Relaxed structures from a DFT study of SiMe3(NEt2) adsorbed on diamond(100)-(2×1), with one H on each dimer atom

They can include metastable forms and reference structures, such as a clean host or a free molecule. Learned potentials proposed many of the starting structures, and made any amorphous part.

A slab (C135H51NSi), relaxed in r2SCAN+rVV10 with the first 64 atoms held:
188
Lattice="10.0616 0 0 0 10.0616 0 0 0 29" pbc="T T F"
H 0 0.053 5.001
H 2.515 0.054 5
H 5.031 0.055 5
H 7.546 0.054 5
H 0 2.539 5.028
H 2.516 2.54 5.028
H 5.031 2.541 5.029
H 7.546 2.54 5.028
H 0 5.085 5
H 2.516 5.085 5
H 5.031 5.085 5.001
H 7.546 5.085 5
H 0 7.57 5.028
H 2.517 7.57 5.029
H 5.031 7.57 5.028
H 7.545 7.57 5.029
C 0 0.473 6.012
C 2.515 0.473 6.011
C 5.031 0.474 6.012
C 7.546 0.473 6.011
C 0 2.096 6.029
C 2.515 2.097 6.029
C 5.031 2.097 6.03
C 7.546 2.097 6.029
C 0 5.504 6.012
C 2.515 5.504 6.012
C 5.031 5.504 6.012
C 7.546 5.504 6.012
C 0 7.127 6.03
C 2.516 7.127 6.03
C 5.031 7.127 6.029
C 7.546 7.127 6.03
C 1.258 0.11 6.818
C 3.773 0.11 6.818
C 6.288 0.11 6.818
C 8.804 0.11 6.818
C 1.258 2.446 6.843
C 3.773 2.446 6.844
C 6.289 2.446 6.844
C 8.804 2.446 6.843
C 1.258 5.141 6.818
C 3.773 5.141 6.819
C 6.288 5.141 6.819
C 8.804 5.141 6.818
C 1.258 7.477 6.843
C 3.774 7.477 6.843
C 6.288 7.477 6.843
C 8.804 7.477 6.843
C 1.258 3.808 7.638
C 3.773 3.808 7.638
C 6.289 3.808 7.638
C 8.804 3.808 7.638
C 1.258 8.839 7.638
C 3.773 8.839 7.638
C 6.288 8.839 7.638
C 8.804 8.839 7.638
C 1.258 1.258 7.823
C 3.773 1.258 7.823
C 6.288 1.258 7.823
C 8.804 1.258 7.823
C 1.258 6.289 7.823
C 3.773 6.289 7.824
C 6.288 6.289 7.824
C 8.804 6.289 7.823
C 0 3.809 8.563
C 2.515 3.809 8.563
C 5.031 3.808 8.564
C 7.546 3.809 8.563
C 0 8.839 8.563
C 2.515 8.839 8.563
C 5.031 8.839 8.563
C 7.546 8.839 8.563
C 0 1.261 8.674
C 2.515 1.261 8.675
C 5.031 1.261 8.675
C 7.546 1.261 8.674
C 0 6.292 8.675
C 2.515 6.292 8.675
C 5.031 6.292 8.676
C 7.546 6.292 8.675
C 0 2.556 9.456
C 2.515 2.556 9.456
C 5.031 2.556 9.457
C 7.546 2.556 9.456
C 0 7.587 9.457
C 2.515 7.587 9.457
C 5.031 7.586 9.457
C 7.546 7.587 9.457
C 0 0.008 9.568
C 2.515 0.008 9.568
C 5.031 0.008 9.568
C 7.546 0.008 9.568
C 0 5.039 9.569
C 2.515 5.039 9.569
C 5.031 5.039 9.569
C 7.546 5.039 9.569
C 1.258 2.558 10.308
C 3.773 2.558 10.308
C 6.288 2.558 10.308
C 8.804 2.558 10.307
C 1.258 7.589 10.308
C 3.773 7.589 10.309
C 6.288 7.589 10.309
C 8.804 7.589 10.308
C 1.258 0.009 10.493
C 3.773 0.009 10.493
C 6.288 0.009 10.494
C 8.804 0.009 10.492
C 1.258 5.04 10.495
C 3.773 5.04 10.495
C 6.289 5.04 10.495
C 8.804 5.04 10.495
C 1.258 1.371 11.288
C 3.773 1.371 11.288
C 6.289 1.37 11.289
C 8.804 1.372 11.286
C 1.258 3.706 11.313
C 3.773 3.707 11.314
C 6.288 3.706 11.313
C 8.804 3.706 11.313
C 1.258 6.402 11.29
C 3.773 6.402 11.29
C 6.289 6.402 11.291
C 8.804 6.403 11.29
C 1.258 8.738 11.312
C 3.773 8.738 11.313
C 6.288 8.738 11.313
C 8.804 8.739 11.312
C -0.001 1.72 12.099
C 2.516 1.721 12.102
C 5.03 1.72 12.102
C 7.548 1.72 12.102
C 0 3.342 12.119
C 2.515 3.343 12.12
C 5.031 3.342 12.12
C 7.546 3.343 12.119
C 0 6.754 12.104
C 2.515 6.753 12.103
C 5.031 6.753 12.104
C 7.546 6.754 12.104
C 0 8.377 12.118
C 2.516 8.376 12.119
C 5.031 8.376 12.12
C 7.546 8.377 12.119
H 2.52 1.28 13.104
H 5.026 1.276 13.102
H 7.557 1.276 13.102
H 10.052 1.273 13.098
H -0.001 3.762 13.131
H 2.515 3.762 13.132
H 5.031 3.762 13.132
H 7.546 3.765 13.13
H -0.001 6.314 13.107
H 2.515 6.313 13.106
H 5.031 6.313 13.106
H 7.547 6.314 13.108
H -0.001 8.799 13.128
H 2.518 8.794 13.13
H 5.03 8.797 13.131
H 7.546 8.802 13.129
H 1.206 0.067 14.657
H 6.358 0.104 15.014
H 8.865 8.088 14.977
H 6.309 1.868 15.072
H 9.994 2.143 15.094
H 8.356 2.734 15.136
C 6.249 0.963 15.68
C 1.333 10.038 15.738
C 9.137 2.279 15.758
H 2.008 9.197 15.918
H 1.833 0.881 16.093
H 5.253 0.932 16.129
C 9.023 8.112 16.058
N 8.686 0.971 16.21
H 9.684 7.281 16.32
H 9.815 4.215 16.458
H 8.06 7.921 16.538
Si 9.768 9.741 16.609
C 7.332 0.942 16.753
C 9.524 3.247 16.874
H 7.215 0.035 17.354
H 7.174 1.778 17.448
H 0.306 2.857 17.449
H 8.698 3.419 17.566
C 0.023 9.622 18.455
H 0.66 8.767 18.695
H 0.516 0.46 18.831
H 9.154 9.501 19.015

A slab (C135H51NSi), relaxed in r2SCAN+rVV10 with the first 64 atoms held:
188
Lattice="10.0616 0 0 0 10.0616 0 0 0 29" pbc="T T F"
H 0 0.053 5.001
H 2.515 0.054 5
H 5.031 0.055 5
H 7.546 0.054 5
H 0 2.539 5.028
H 2.516 2.54 5.028
H 5.031 2.541 5.029
H 7.546 2.54 5.028
H 0 5.085 5
H 2.516 5.085 5
H 5.031 5.085 5.001
H 7.546 5.085 5
H 0 7.57 5.028
H 2.517 7.57 5.029
H 5.031 7.57 5.028
H 7.545 7.57 5.029
C 0 0.473 6.012
C 2.515 0.473 6.011
C 5.031 0.474 6.012
C 7.546 0.473 6.011
C 0 2.096 6.029
C 2.515 2.097 6.029
C 5.031 2.097 6.03
C 7.546 2.097 6.029
C 0 5.504 6.012
C 2.515 5.504 6.012
C 5.031 5.504 6.012
C 7.546 5.504 6.012
C 0 7.127 6.03
C 2.516 7.127 6.03
C 5.031 7.127 6.029
C 7.546 7.127 6.03
C 1.258 0.11 6.818
C 3.773 0.11 6.818
C 6.288 0.11 6.818
C 8.804 0.11 6.818
C 1.258 2.446 6.843
C 3.773 2.446 6.844
C 6.289 2.446 6.844
C 8.804 2.446 6.843
C 1.258 5.141 6.818
C 3.773 5.141 6.819
C 6.288 5.141 6.819
C 8.804 5.141 6.818
C 1.258 7.477 6.843
C 3.774 7.477 6.843
C 6.288 7.477 6.843
C 8.804 7.477 6.843
C 1.258 3.808 7.638
C 3.773 3.808 7.638
C 6.289 3.808 7.638
C 8.804 3.808 7.638
C 1.258 8.839 7.638
C 3.773 8.839 7.638
C 6.288 8.839 7.638
C 8.804 8.839 7.638
C 1.258 1.258 7.823
C 3.773 1.258 7.823
C 6.288 1.258 7.823
C 8.804 1.258 7.823
C 1.258 6.289 7.823
C 3.773 6.289 7.824
C 6.288 6.289 7.824
C 8.804 6.289 7.823
C 0 3.808 8.563
C 2.515 3.808 8.564
C 5.031 3.808 8.564
C 7.546 3.809 8.563
C 0 8.839 8.563
C 2.515 8.839 8.563
C 5.031 8.839 8.563
C 7.546 8.839 8.563
C 0 1.261 8.675
C 2.515 1.261 8.675
C 5.031 1.261 8.675
C 7.546 1.261 8.675
C 0 6.292 8.675
C 2.515 6.292 8.675
C 5.031 6.292 8.675
C 7.546 6.292 8.675
C 0 2.556 9.457
C 2.515 2.556 9.457
C 5.031 2.556 9.457
C 7.546 2.556 9.457
C 0 7.586 9.456
C 2.515 7.586 9.456
C 5.031 7.587 9.457
C 7.546 7.587 9.456
C 0 0.008 9.569
C 2.515 0.008 9.569
C 5.031 0.009 9.569
C 7.546 0.009 9.569
C 0 5.039 9.569
C 2.515 5.039 9.569
C 5.031 5.039 9.569
C 7.546 5.039 9.569
C 1.258 2.558 10.309
C 3.773 2.558 10.308
C 6.288 2.558 10.309
C 8.804 2.558 10.309
C 1.258 7.589 10.307
C 3.773 7.589 10.308
C 6.288 7.589 10.308
C 8.803 7.589 10.307
C 1.258 0.009 10.494
C 3.773 0.009 10.494
C 6.288 0.009 10.494
C 8.804 0.009 10.494
C 1.258 5.04 10.494
C 3.773 5.04 10.494
C 6.288 5.04 10.495
C 8.804 5.04 10.494
C 1.258 1.371 11.29
C 3.773 1.371 11.289
C 6.288 1.371 11.29
C 8.804 1.371 11.289
C 1.258 3.707 11.314
C 3.773 3.707 11.314
C 6.288 3.707 11.314
C 8.804 3.707 11.314
C 1.258 6.401 11.288
C 3.773 6.402 11.289
C 6.289 6.402 11.29
C 8.803 6.402 11.288
C 1.258 8.737 11.311
C 3.773 8.738 11.312
C 6.289 8.738 11.312
C 8.804 8.738 11.312
C -0.001 1.722 12.103
C 2.516 1.721 12.102
C 5.031 1.721 12.103
C 7.546 1.721 12.103
C 0 3.345 12.12
C 2.515 3.344 12.12
C 5.031 3.344 12.12
C 7.546 3.344 12.12
C -0.001 6.752 12.1
C 2.516 6.752 12.101
C 5.031 6.753 12.103
C 7.546 6.753 12.103
C 0 8.374 12.117
C 2.515 8.374 12.118
C 5.031 8.376 12.119
C 7.546 8.376 12.119
H 2.518 1.279 13.103
H 5.03 1.279 13.106
H 7.547 1.279 13.105
H 10.059 1.283 13.106
H 0.001 3.764 13.133
H 2.514 3.765 13.132
H 5.03 3.764 13.132
H 7.547 3.764 13.132
H 2.519 6.309 13.103
H 5.031 6.313 13.106
H 7.547 6.313 13.106
H 10.055 6.31 13.101
H 0.001 8.79 13.128
H 2.512 8.796 13.127
H 5.035 8.798 13.129
H 7.543 8.795 13.13
H 1.081 10.02 14.553
H 3.742 7.788 14.867
H 1.146 6.136 14.981
H 8.924 9.836 15.063
H 8.997 8.075 15.178
H 1.809 2.18 15.349
H 2.667 9.958 15.285
C 1.609 0.039 15.516
C 8.85 8.992 15.754
C 3.796 7.734 15.957
C 1.407 1.45 16.057
C 1.235 6.084 16.069
H 0.35 1.686 16.198
H 4.377 6.843 16.209
H 7.835 8.987 16.158
H 1.784 5.171 16.316
H 4.358 8.602 16.312
N 1.203 9.046 16.431
H 0.226 5.978 16.477
Si 2.106 7.604 16.745
C 9.878 9.097 16.877
H 1.915 1.576 17.015
H 9.695 10.013 17.453
H 9.718 8.273 17.58
C 2.303 7.365 18.593
H 2.827 6.431 18.812
H 2.874 8.185 19.033
H 1.339 7.323 19.105

A slab (C135H51NSi), relaxed in r2SCAN+rVV10 with the first 64 atoms held:
188
Lattice="10.0616 0 0 0 10.0616 0 0 0 29" pbc="T T F"
H 0 0.053 5.001
H 2.515 0.054 5
H 5.031 0.055 5
H 7.546 0.054 5
H 0 2.539 5.028
H 2.516 2.54 5.028
H 5.031 2.541 5.029
H 7.546 2.54 5.028
H 0 5.085 5
H 2.516 5.085 5
H 5.031 5.085 5.001
H 7.546 5.085 5
H 0 7.57 5.028
H 2.517 7.57 5.029
H 5.031 7.57 5.028
H 7.545 7.57 5.029
C 0 0.473 6.012
C 2.515 0.473 6.011
C 5.031 0.474 6.012
C 7.546 0.473 6.011
C 0 2.096 6.029
C 2.515 2.097 6.029
C 5.031 2.097 6.03
C 7.546 2.097 6.029
C 0 5.504 6.012
C 2.515 5.504 6.012
C 5.031 5.504 6.012
C 7.546 5.504 6.012
C 0 7.127 6.03
C 2.516 7.127 6.03
C 5.031 7.127 6.029
C 7.546 7.127 6.03
C 1.258 0.11 6.818
C 3.773 0.11 6.818
C 6.288 0.11 6.818
C 8.804 0.11 6.818
C 1.258 2.446 6.843
C 3.773 2.446 6.844
C 6.289 2.446 6.844
C 8.804 2.446 6.843
C 1.258 5.141 6.818
C 3.773 5.141 6.819
C 6.288 5.141 6.819
C 8.804 5.141 6.818
C 1.258 7.477 6.843
C 3.774 7.477 6.843
C 6.288 7.477 6.843
C 8.804 7.477 6.843
C 1.258 3.808 7.638
C 3.773 3.808 7.638
C 6.289 3.808 7.638
C 8.804 3.808 7.638
C 1.258 8.839 7.638
C 3.773 8.839 7.638
C 6.288 8.839 7.638
C 8.804 8.839 7.638
C 1.258 1.258 7.823
C 3.773 1.258 7.823
C 6.288 1.258 7.823
C 8.804 1.258 7.823
C 1.258 6.289 7.823
C 3.773 6.289 7.824
C 6.288 6.289 7.824
C 8.804 6.289 7.823
C 0 3.809 8.563
C 2.515 3.809 8.564
C 5.031 3.808 8.563
C 7.546 3.809 8.563
C 0 8.839 8.563
C 2.515 8.839 8.563
C 5.03 8.84 8.563
C 7.546 8.839 8.563
C 0 1.261 8.675
C 2.515 1.261 8.675
C 5.031 1.261 8.675
C 7.546 1.261 8.675
C 0 6.292 8.675
C 2.515 6.292 8.675
C 5.03 6.292 8.675
C 7.546 6.292 8.675
C 0 2.556 9.457
C 2.515 2.556 9.457
C 5.031 2.556 9.457
C 7.546 2.556 9.457
C 0 7.587 9.457
C 2.515 7.587 9.457
C 5.03 7.587 9.456
C 7.546 7.587 9.456
C 0 0.008 9.569
C 2.515 0.008 9.569
C 5.031 0.008 9.569
C 7.546 0.008 9.569
C 0 5.039 9.569
C 2.515 5.039 9.569
C 5.031 5.039 9.569
C 7.546 5.039 9.569
C 1.258 2.558 10.309
C 3.773 2.558 10.309
C 6.288 2.558 10.308
C 8.804 2.558 10.308
C 1.258 7.589 10.309
C 3.773 7.589 10.308
C 6.288 7.589 10.307
C 8.804 7.589 10.308
C 1.258 0.009 10.494
C 3.773 0.009 10.495
C 6.289 0.009 10.494
C 8.804 0.009 10.494
C 1.258 5.04 10.495
C 3.773 5.04 10.494
C 6.288 5.04 10.493
C 8.804 5.04 10.494
C 1.258 1.371 11.29
C 3.773 1.371 11.29
C 6.289 1.371 11.289
C 8.804 1.371 11.289
C 1.258 3.707 11.314
C 3.773 3.707 11.313
C 6.288 3.707 11.313
C 8.804 3.707 11.313
C 1.258 6.402 11.29
C 3.773 6.402 11.289
C 6.288 6.402 11.287
C 8.804 6.402 11.289
C 1.258 8.738 11.314
C 3.773 8.738 11.314
C 6.289 8.737 11.312
C 8.804 8.738 11.313
C -0.001 1.721 12.103
C 2.515 1.721 12.103
C 5.031 1.721 12.103
C 7.546 1.722 12.102
C 0 3.344 12.12
C 2.515 3.344 12.12
C 5.031 3.344 12.12
C 7.547 3.344 12.119
C 0 6.753 12.103
C 2.516 6.752 12.103
C 5.031 6.752 12.101
C 7.545 6.752 12.099
C 0 8.375 12.119
C 2.516 8.375 12.121
C 5.032 8.375 12.119
C 7.546 8.374 12.12
H 2.516 1.28 13.106
H 5.032 1.281 13.106
H 7.545 1.282 13.103
H 10.061 1.28 13.106
H 2.516 3.764 13.132
H 5.029 3.761 13.132
H 7.548 3.76 13.132
H 10.06 3.764 13.132
H 0 6.312 13.106
H 2.516 6.311 13.106
H 5.032 6.309 13.101
H 7.543 6.313 13.101
H 0.001 8.796 13.13
H 2.516 8.794 13.133
H 5.036 8.796 13.13
H 7.541 8.785 13.133
H 6.333 5.154 14.67
H 4.269 7.525 14.929
H 8.052 0.07 15.048
H 6.288 10.055 15.002
H 8.39 6.461 15.106
H 8.982 8.099 15.18
C 7.149 0.124 15.662
C 6.227 5.037 15.75
C 8.514 7.31 15.783
H 5.387 4.358 15.924
C 4.283 7.401 16.014
H 7.106 1.126 16.096
H 7.128 4.545 16.125
N 7.199 7.756 16.217
H 3.447 6.752 16.29
H 0.374 6.617 16.51
H 4.092 8.38 16.462
Si 5.906 6.671 16.6
C 7.154 9.115 16.746
C 9.461 6.908 16.911
H 6.251 9.226 17.356
H 7.995 9.291 17.432
H 9.057 6.061 17.471
H 9.623 7.727 17.614
C 5.754 6.373 18.447
H 4.905 5.724 18.676
H 6.654 5.9 18.849
H 5.604 7.308 18.993

A slab (C135H51NSi), relaxed in r2SCAN+rVV10 with the first 64 atoms held:
188
Lattice="10.0616 0 0 0 10.0616 0 0 0 29" pbc="T T F"
H 0 0.053 5.001
H 2.515 0.054 5
H 5.031 0.055 5
H 7.546 0.054 5
H 0 2.539 5.028
H 2.516 2.54 5.028
H 5.031 2.541 5.029
H 7.546 2.54 5.028
H 0 5.085 5
H 2.516 5.085 5
H 5.031 5.085 5.001
H 7.546 5.085 5
H 0 7.57 5.028
H 2.517 7.57 5.029
H 5.031 7.57 5.028
H 7.545 7.57 5.029
C 0 0.473 6.012
C 2.515 0.473 6.011
C 5.031 0.474 6.012
C 7.546 0.473 6.011
C 0 2.096 6.029
C 2.515 2.097 6.029
C 5.031 2.097 6.03
C 7.546 2.097 6.029
C 0 5.504 6.012
C 2.515 5.504 6.012
C 5.031 5.504 6.012
C 7.546 5.504 6.012
C 0 7.127 6.03
C 2.516 7.127 6.03
C 5.031 7.127 6.029
C 7.546 7.127 6.03
C 1.258 0.11 6.818
C 3.773 0.11 6.818
C 6.288 0.11 6.818
C 8.804 0.11 6.818
C 1.258 2.446 6.843
C 3.773 2.446 6.844
C 6.289 2.446 6.844
C 8.804 2.446 6.843
C 1.258 5.141 6.818
C 3.773 5.141 6.819
C 6.288 5.141 6.819
C 8.804 5.141 6.818
C 1.258 7.477 6.843
C 3.774 7.477 6.843
C 6.288 7.477 6.843
C 8.804 7.477 6.843
C 1.258 3.808 7.638
C 3.773 3.808 7.638
C 6.289 3.808 7.638
C 8.804 3.808 7.638
C 1.258 8.839 7.638
C 3.773 8.839 7.638
C 6.288 8.839 7.638
C 8.804 8.839 7.638
C 1.258 1.258 7.823
C 3.773 1.258 7.823
C 6.288 1.258 7.823
C 8.804 1.258 7.823
C 1.258 6.289 7.823
C 3.773 6.289 7.824
C 6.288 6.289 7.824
C 8.804 6.289 7.823
C 0 3.808 8.563
C 2.515 3.809 8.563
C 5.031 3.808 8.563
C 7.546 3.809 8.563
C 0 8.839 8.563
C 2.515 8.839 8.563
C 5.031 8.839 8.563
C 7.546 8.839 8.563
C 0 1.261 8.675
C 2.515 1.261 8.675
C 5.031 1.261 8.675
C 7.546 1.261 8.675
C 0 6.292 8.675
C 2.515 6.292 8.675
C 5.031 6.292 8.675
C 7.546 6.292 8.675
C 0 2.556 9.457
C 2.515 2.556 9.457
C 5.031 2.556 9.456
C 7.546 2.556 9.457
C 0 7.587 9.457
C 2.515 7.586 9.456
C 5.031 7.587 9.457
C 7.546 7.587 9.457
C 0 0.009 9.569
C 2.515 0.008 9.568
C 5.031 0.008 9.568
C 7.546 0.008 9.569
C 0 5.039 9.569
C 2.515 5.039 9.569
C 5.031 5.039 9.569
C 7.546 5.039 9.569
C 1.258 2.558 10.309
C 3.773 2.558 10.307
C 6.289 2.558 10.308
C 8.804 2.558 10.309
C 1.257 7.589 10.308
C 3.773 7.589 10.307
C 6.289 7.589 10.308
C 8.804 7.589 10.309
C 1.258 0.009 10.494
C 3.773 0.009 10.493
C 6.289 0.009 10.493
C 8.804 0.009 10.494
C 1.258 5.04 10.494
C 3.773 5.039 10.494
C 6.288 5.04 10.495
C 8.804 5.04 10.495
C 1.258 1.371 11.29
C 3.773 1.371 11.288
C 6.288 1.371 11.289
C 8.804 1.371 11.29
C 1.258 3.707 11.314
C 3.773 3.706 11.313
C 6.288 3.706 11.313
C 8.804 3.707 11.314
C 1.257 6.402 11.289
C 3.773 6.402 11.289
C 6.289 6.402 11.289
C 8.804 6.402 11.29
C 1.258 8.738 11.313
C 3.773 8.738 11.311
C 6.288 8.738 11.312
C 8.804 8.738 11.313
C 0 1.721 12.104
C 2.516 1.721 12.103
C 5.031 1.72 12.102
C 7.546 1.721 12.102
C 0 3.344 12.12
C 2.516 3.344 12.12
C 5.031 3.343 12.119
C 7.546 3.344 12.12
C 0 6.753 12.103
C 2.515 6.752 12.102
C 5.031 6.753 12.103
C 7.546 6.753 12.103
C 0 8.376 12.12
C 2.515 8.375 12.118
C 5.03 8.377 12.117
C 7.546 8.376 12.12
H 0.001 1.28 13.107
H 2.52 1.28 13.105
H 5.027 1.274 13.102
H 7.546 1.278 13.104
H 0.001 3.763 13.132
H 2.517 3.764 13.131
H 5.029 3.766 13.128
H 7.545 3.764 13.132
H 0.001 6.312 13.106
H 2.514 6.31 13.104
H 5.032 6.31 13.104
H 7.545 6.312 13.106
H 0.001 8.795 13.132
H 2.517 8.797 13.127
H 5.027 8.807 13.123
H 7.546 8.797 13.131
H 3.801 7.575 14.728
H 1.801 10.013 14.935
H 6.463 0.419 15.129
H 3.88 2.453 15.052
H 5.641 2.496 15.11
H 5.855 8.845 15.131
C 4.737 2.557 15.72
C 3.683 7.481 15.808
C 6.015 9.713 15.774
H 2.826 6.827 15.989
C 1.803 9.906 16.022
H 4.709 3.552 16.172
H 4.569 6.975 16.201
N 4.722 0.119 16.25
H 0.941 9.293 16.301
H 7.958 9.019 16.436
H 1.645 0.838 16.451
Si 3.398 9.133 16.632
C 4.712 1.474 16.791
C 7.007 9.335 16.873
H 3.808 1.6 17.397
H 7.212 0.114 17.539
H 5.551 1.623 17.485
H 6.617 8.513 17.477
C 3.222 8.863 18.48
H 2.349 8.245 18.708
H 4.102 8.361 18.891
H 3.101 9.806 19.019
